Relaxed structures from a DFT study of the step Cl* + H* → HCl(g) (at the two atoms of one dimer (Si-Cl and Si-H)) on otherwise clean Si(001)-2×1

They can include metastable forms, forms that only their symmetry keeps from distorting, and reference structures, such as a clean host or a free molecule. Many lattices were held, and may come from another functional. Learned potentials proposed many of the starting structures, and made any amorphous part.

A slab (1 Cl, 33 H and 112 Si atoms), relaxed in r2SCAN+rVV10 with the first 64 atoms held:
146
Lattice="15.3748 0 0 0 15.3748 0 0 0 21" pbc="T T F"
H 1.922 0.789 4.75
H 5.766 0.789 4.75
H 9.609 0.789 4.75
H 13.453 0.789 4.75
H 1.922 3.055 4.75
H 5.766 3.055 4.75
H 9.609 3.055 4.75
H 13.453 3.055 4.75
H 1.922 4.633 4.75
H 5.766 4.633 4.75
H 9.609 4.633 4.75
H 13.453 4.633 4.75
H 1.922 6.899 4.75
H 5.766 6.899 4.75
H 9.609 6.899 4.75
H 13.453 6.899 4.75
H 1.922 8.476 4.75
H 5.766 8.476 4.75
H 9.609 8.476 4.75
H 13.453 8.476 4.75
H 1.922 10.742 4.75
H 5.766 10.742 4.75
H 9.609 10.742 4.75
H 13.453 10.742 4.75
H 1.922 12.32 4.75
H 5.766 12.32 4.75
H 9.609 12.32 4.75
H 13.453 12.32 4.75
H 1.922 14.586 4.75
H 5.766 14.586 4.75
H 9.609 14.586 4.75
H 13.453 14.586 4.75
Si 1.922 1.922 5.718
Si 5.766 1.922 5.718
Si 9.609 1.922 5.718
Si 13.453 1.922 5.718
Si 1.922 5.766 5.718
Si 5.766 5.766 5.718
Si 9.609 5.766 5.718
Si 13.453 5.766 5.718
Si 1.922 9.609 5.718
Si 5.766 9.609 5.718
Si 9.609 9.609 5.718
Si 13.453 9.609 5.718
Si 1.922 13.453 5.718
Si 5.766 13.453 5.718
Si 9.609 13.453 5.718
Si 13.453 13.453 5.718
Si 0 1.922 7.077
Si 3.844 1.922 7.077
Si 7.687 1.922 7.077
Si 11.531 1.922 7.077
Si 0 5.766 7.077
Si 3.844 5.766 7.077
Si 7.687 5.766 7.077
Si 11.531 5.766 7.077
Si 0 9.609 7.077
Si 3.844 9.609 7.077
Si 7.687 9.609 7.077
Si 11.531 9.609 7.077
Si 0 13.453 7.077
Si 3.844 13.453 7.077
Si 7.687 13.453 7.077
Si 11.531 13.453 7.077
Si 3.908 0 8.431
Si 7.674 0 8.435
Si 11.596 0 8.431
Si 15.358 0 8.436
Si 3.862 3.843 8.433
Si 7.63 3.845 8.437
Si 11.545 3.843 8.435
Si 15.314 3.842 8.429
Si 3.906 7.687 8.43
Si 7.66 7.687 8.427
Si 11.591 7.687 8.427
Si 15.36 7.687 8.434
Si 3.862 11.532 8.433
Si 7.63 11.53 8.437
Si 11.545 11.532 8.435
Si 15.315 11.533 8.429
Si 1.954 0.001 9.689
Si 9.644 0 9.69
Si 1.892 3.843 9.687
Si 9.584 3.848 9.705
Si 1.953 7.687 9.69
Si 9.63 7.687 9.671
Si 1.892 11.531 9.688
Si 9.585 11.526 9.705
Si 5.794 0 9.889
Si 13.48 0 9.893
Si 5.738 3.844 9.889
Si 13.427 3.836 9.882
Si 5.787 7.687 9.89
Si 13.477 7.688 9.882
Si 5.738 11.53 9.889
Si 13.427 11.539 9.882
Si 1.921 1.922 11.014
Si 9.61 1.918 11.024
Si 1.922 5.764 11.014
Si 9.579 5.782 11.006
Si 1.923 9.61 11.014
Si 9.58 9.592 11.007
Si 1.921 13.453 11.013
Si 9.609 13.456 11.023
Si 5.762 1.921 11.296
Si 13.45 1.922 11.302
Si 5.766 5.763 11.297
Si 13.466 5.76 11.281
Si 5.766 9.611 11.296
Si 13.466 9.615 11.28
Si 5.763 13.454 11.297
Si 13.45 13.453 11.303
Si 3.735 1.817 12.549
Si 0.106 2.029 12.55
Si 0.108 5.653 12.548
Si 7.8 5.705 12.535
Si 11.426 5.803 12.503
Si 3.738 5.873 12.547
Si 3.739 9.503 12.548
Si 11.426 9.572 12.504
Si 0.108 9.718 12.548
Si 7.8 9.671 12.535
Si 0.107 13.346 12.549
Si 3.735 13.56 12.549
Si 11.424 1.804 12.564
Si 7.787 2.021 12.553
Si 7.788 13.353 12.553
Si 11.423 13.571 12.564
Si 0.991 0 13.283
Si 8.676 0 13.297
Si 2.852 3.846 13.285
Si 10.492 3.812 13.28
Si 0.988 7.686 13.277
Si 2.854 11.53 13.282
Si 10.492 11.563 13.281
Si 8.342 7.688 13.692
Si 10.75 7.688 13.748
Si 3.214 0.001 14.006
Si 10.903 0 14.028
Si 0.626 3.841 14.012
Si 8.281 3.862 13.975
Si 3.21 7.688 14.003
Si 0.629 11.532 14.007
Si 8.281 11.513 13.977
H 11.285 7.688 15.138
Cl 7.6 7.689 15.631

A slab (1 Cl, 33 H and 112 Si atoms), relaxed in rev-vdW-DF2 with the first 64 atoms held:
146
Lattice="15.3748 0 0 0 15.3748 0 0 0 21" pbc="T T F"
H 1.922 0.789 4.75
H 5.766 0.789 4.75
H 9.609 0.789 4.75
H 13.453 0.789 4.75
H 1.922 3.055 4.75
H 5.766 3.055 4.75
H 9.609 3.055 4.75
H 13.453 3.055 4.75
H 1.922 4.633 4.75
H 5.766 4.633 4.75
H 9.609 4.633 4.75
H 13.453 4.633 4.75
H 1.922 6.899 4.75
H 5.766 6.899 4.75
H 9.609 6.899 4.75
H 13.453 6.899 4.75
H 1.922 8.476 4.75
H 5.766 8.476 4.75
H 9.609 8.476 4.75
H 13.453 8.476 4.75
H 1.922 10.742 4.75
H 5.766 10.742 4.75
H 9.609 10.742 4.75
H 13.453 10.742 4.75
H 1.922 12.32 4.75
H 5.766 12.32 4.75
H 9.609 12.32 4.75
H 13.453 12.32 4.75
H 1.922 14.586 4.75
H 5.766 14.586 4.75
H 9.609 14.586 4.75
H 13.453 14.586 4.75
Si 1.922 1.922 5.718
Si 5.766 1.922 5.718
Si 9.609 1.922 5.718
Si 13.453 1.922 5.718
Si 1.922 5.766 5.718
Si 5.766 5.766 5.718
Si 9.609 5.766 5.718
Si 13.453 5.766 5.718
Si 1.922 9.609 5.718
Si 5.766 9.609 5.718
Si 9.609 9.609 5.718
Si 13.453 9.609 5.718
Si 1.922 13.453 5.718
Si 5.766 13.453 5.718
Si 9.609 13.453 5.718
Si 13.453 13.453 5.718
Si 0 1.922 7.077
Si 3.844 1.922 7.077
Si 7.687 1.922 7.077
Si 11.531 1.922 7.077
Si 0 5.766 7.077
Si 3.844 5.766 7.077
Si 7.687 5.766 7.077
Si 11.531 5.766 7.077
Si 0 9.609 7.077
Si 3.844 9.609 7.077
Si 7.687 9.609 7.077
Si 11.531 9.609 7.077
Si 0 13.453 7.077
Si 3.844 13.453 7.077
Si 7.687 13.453 7.077
Si 11.531 13.453 7.077
Si 3.908 0 8.443
Si 7.674 0 8.446
Si 11.597 0 8.443
Si 15.358 0 8.447
Si 3.862 3.843 8.444
Si 7.63 3.845 8.449
Si 11.545 3.842 8.446
Si 15.315 3.842 8.441
Si 3.906 7.687 8.442
Si 7.66 7.687 8.439
Si 11.59 7.687 8.438
Si 15.36 7.687 8.445
Si 3.862 11.532 8.444
Si 7.63 11.53 8.449
Si 11.545 11.532 8.446
Si 15.315 11.533 8.441
Si 1.953 0.001 9.713
Si 9.643 0 9.715
Si 1.894 3.844 9.712
Si 9.586 3.848 9.729
Si 1.952 7.688 9.715
Si 9.63 7.688 9.695
Si 1.894 11.531 9.712
Si 9.586 11.526 9.729
Si 5.795 0 9.907
Si 13.48 0 9.912
Si 5.737 3.845 9.908
Si 13.426 3.836 9.899
Si 5.788 7.688 9.909
Si 13.477 7.688 9.9
Si 5.737 11.53 9.908
Si 13.426 11.539 9.9
Si 1.92 1.923 11.05
Si 9.58 5.782 11.042
Si 9.58 9.593 11.042
Si 1.921 13.453 11.048
Si 9.608 1.918 11.06
Si 1.923 5.764 11.051
Si 1.923 9.611 11.052
Si 9.608 13.457 11.059
Si 5.762 1.921 11.321
Si 13.449 1.922 11.328
Si 5.766 5.763 11.324
Si 13.468 5.759 11.305
Si 5.766 9.612 11.323
Si 13.467 9.616 11.305
Si 5.762 13.454 11.322
Si 13.449 13.452 11.33
Si 11.432 5.802 12.544
Si 11.432 9.574 12.545
Si 3.74 1.808 12.592
Si 11.429 1.794 12.608
Si 0.1 2.038 12.592
Si 7.781 2.03 12.597
Si 0.103 5.645 12.592
Si 7.796 5.692 12.576
Si 3.744 5.883 12.592
Si 3.745 9.494 12.592
Si 0.102 9.728 12.592
Si 7.796 9.682 12.577
Si 0.101 13.335 12.592
Si 7.781 13.343 12.596
Si 3.74 13.57 12.591
Si 11.428 13.581 12.608
Si 0.991 0 13.326
Si 8.674 0 13.342
Si 2.852 3.846 13.329
Si 10.485 3.807 13.329
Si 0.99 7.687 13.322
Si 2.853 11.53 13.328
Si 10.484 11.569 13.33
Si 8.333 7.687 13.729
Si 10.751 7.688 13.8
Si 3.23 0.001 14.092
Si 10.918 0 14.114
Si 0.609 3.842 14.097
Si 8.257 3.862 14.066
Si 3.227 7.688 14.091
Si 0.611 11.532 14.096
Si 8.256 11.513 14.067
H 11.292 7.688 15.201
Cl 7.567 7.686 15.682

A slab (1 Cl, 33 H and 112 Si atoms), relaxed in PBEsol with the first 64 atoms held:
146
Lattice="15.3748 0 0 0 15.3748 0 0 0 21" pbc="T T F"
H 1.922 0.789 4.75
H 5.766 0.789 4.75
H 9.609 0.789 4.75
H 13.453 0.789 4.75
H 1.922 3.055 4.75
H 5.766 3.055 4.75
H 9.609 3.055 4.75
H 13.453 3.055 4.75
H 1.922 4.633 4.75
H 5.766 4.633 4.75
H 9.609 4.633 4.75
H 13.453 4.633 4.75
H 1.922 6.899 4.75
H 5.766 6.899 4.75
H 9.609 6.899 4.75
H 13.453 6.899 4.75
H 1.922 8.476 4.75
H 5.766 8.476 4.75
H 9.609 8.476 4.75
H 13.453 8.476 4.75
H 1.922 10.742 4.75
H 5.766 10.742 4.75
H 9.609 10.742 4.75
H 13.453 10.742 4.75
H 1.922 12.32 4.75
H 5.766 12.32 4.75
H 9.609 12.32 4.75
H 13.453 12.32 4.75
H 1.922 14.586 4.75
H 5.766 14.586 4.75
H 9.609 14.586 4.75
H 13.453 14.586 4.75
Si 1.922 1.922 5.718
Si 5.766 1.922 5.718
Si 9.609 1.922 5.718
Si 13.453 1.922 5.718
Si 1.922 5.766 5.718
Si 5.766 5.766 5.718
Si 9.609 5.766 5.718
Si 13.453 5.766 5.718
Si 1.922 9.609 5.718
Si 5.766 9.609 5.718
Si 9.609 9.609 5.718
Si 13.453 9.609 5.718
Si 1.922 13.453 5.718
Si 5.766 13.453 5.718
Si 9.609 13.453 5.718
Si 13.453 13.453 5.718
Si 0 1.922 7.077
Si 3.844 1.922 7.077
Si 7.687 1.922 7.077
Si 11.531 1.922 7.077
Si 0 5.766 7.077
Si 3.844 5.766 7.077
Si 7.687 5.766 7.077
Si 11.531 5.766 7.077
Si 0 9.609 7.077
Si 3.844 9.609 7.077
Si 7.687 9.609 7.077
Si 11.531 9.609 7.077
Si 0 13.453 7.077
Si 3.844 13.453 7.077
Si 7.687 13.453 7.077
Si 11.531 13.453 7.077
Si 3.914 0 8.43
Si 7.675 0 8.434
Si 11.603 0 8.43
Si 15.359 0 8.435
Si 3.862 3.843 8.432
Si 7.626 3.845 8.437
Si 11.544 3.843 8.435
Si 15.309 3.842 8.428
Si 3.912 7.687 8.43
Si 7.66 7.687 8.425
Si 11.596 7.687 8.426
Si 15.361 7.687 8.432
Si 3.862 11.532 8.432
Si 7.626 11.53 8.437
Si 11.544 11.532 8.434
Si 15.309 11.533 8.428
Si 1.956 0.001 9.687
Si 9.647 0 9.688
Si 1.89 3.843 9.685
Si 9.582 3.848 9.706
Si 1.955 7.688 9.689
Si 9.631 7.687 9.668
Si 1.891 11.532 9.686
Si 9.582 11.525 9.706
Si 5.798 0 9.888
Si 13.485 0 9.893
Si 5.735 3.845 9.889
Si 13.423 3.835 9.88
Si 5.791 7.688 9.89
Si 13.481 7.688 9.881
Si 5.735 11.53 9.889
Si 13.423 11.54 9.88
Si 1.92 1.923 11.016
Si 9.608 1.917 11.026
Si 1.922 5.764 11.016
Si 9.579 5.783 11.009
Si 1.922 9.611 11.016
Si 9.58 9.591 11.01
Si 1.92 13.453 11.015
Si 9.608 13.457 11.025
Si 5.761 1.921 11.29
Si 13.45 1.922 11.298
Si 5.767 5.763 11.294
Si 13.471 5.759 11.273
Si 5.767 9.611 11.293
Si 13.47 9.616 11.273
Si 5.762 13.454 11.291
Si 13.449 13.453 11.299
Si 3.738 1.801 12.546
Si 0.102 2.045 12.547
Si 0.106 5.637 12.547
Si 7.799 5.689 12.536
Si 11.434 5.805 12.495
Si 3.741 5.889 12.544
Si 3.742 9.488 12.543
Si 11.433 9.57 12.496
Si 0.106 9.736 12.546
Si 7.798 9.685 12.536
Si 0.103 13.329 12.546
Si 7.783 13.337 12.55
Si 3.738 13.577 12.546
Si 11.427 1.785 12.562
Si 7.782 2.036 12.551
Si 11.425 13.59 12.561
Si 1.005 -0.001 13.233
Si 2.837 3.847 13.235
Si 10.471 3.804 13.228
Si 1.003 7.686 13.228
Si 2.839 11.531 13.234
Si 10.47 11.572 13.229
Si 8.689 -0.001 13.251
Si 8.339 7.687 13.68
Si 10.743 7.688 13.736
Si 3.213 0.001 14.029
Si 0.627 3.841 14.035
Si 8.277 3.861 14
Si 3.21 7.689 14.024
Si 0.629 11.533 14.032
Si 8.275 11.514 14.001
Si 10.901 0 14.052
H 11.279 7.688 15.142
Cl 7.627 7.686 15.638
